Relaxed crystal structures

ScNb5C6 (P-3m1), relaxed in r2SCAN:
{"group": "P-3m1", "cell": {"a": 3.182, "c": 15.63}, "sites": [["Sc", "1a", 0, 0, 0], ["C", "2d", "1/3", "2/3", 0.0902], ["Nb", "2d", "2/3", "1/3", 0.1691], ["C", "2c", 0, 0, 0.2527], ["Nb", "2d", "1/3", "2/3", 0.335], ["C", "2d", "2/3", "1/3", 0.4176], ["Nb", "1b", 0, 0, 0.5]]}

ScNb5C6 (P4/mmm), relaxed in r2SCAN:
{"group": "P4/mmm", "cell": {"a": 3.182, "c": 13.479}, "sites": [["Sc", "1a", 0, 0, 0], ["C", "1c", 0.5, 0.5, 0], ["C", "2g", 0, 0, 0.1688], ["Nb", "2h", 0.5, 0.5, 0.1625], ["Nb", "2g", 0, 0, 0.3338], ["C", "2h", 0.5, 0.5, 0.3333], ["C", "1b", 0, 0, 0.5], ["Nb", "1d", 0.5, 0.5, 0.5]]}

HfNb2C3 (P4/nmm), relaxed in r2SCAN:
{"group": "P4/nmm", "origin": 2, "cell": {"a": 3.206, "c": 13.592}, "sites": [["Hf", "2c", 0.25, 0.25, 0.0852], ["C", "2c", 0.25, 0.25, 0.2538], ["Nb", "2c", 0.25, 0.25, 0.4181], ["C", "2c", 0.25, 0.25, 0.5825], ["Nb", "2c", 0.25, 0.25, 0.7469], ["C", "2c", 0.25, 0.25, 0.9131]]}

ZrNb2C3 (P4/nmm), relaxed in r2SCAN:
{"group": "P4/nmm", "origin": 2, "cell": {"a": 3.222, "c": 13.663}, "sites": [["Zr", "2c", 0.25, 0.25, 0.0864], ["C", "2c", 0.25, 0.25, 0.2559], ["Nb", "2c", 0.25, 0.25, 0.4187], ["C", "2c", 0.25, 0.25, 0.582], ["Nb", "2c", 0.25, 0.25, 0.7456], ["C", "2c", 0.25, 0.25, 0.9108]]}

Ti2Nb3Al (P-3m1), relaxed in r2SCAN:
{"group": "P-3m1", "cell": {"a": 4.592, "c": 5.612}, "sites": [["Al", "1a", 0, 0, 0], ["Nb", "1b", 0, 0, 0.5], ["Ti", "2d", "1/3", "2/3", 0.2037], ["Nb", "2d", "2/3", "1/3", 0.3007]]}
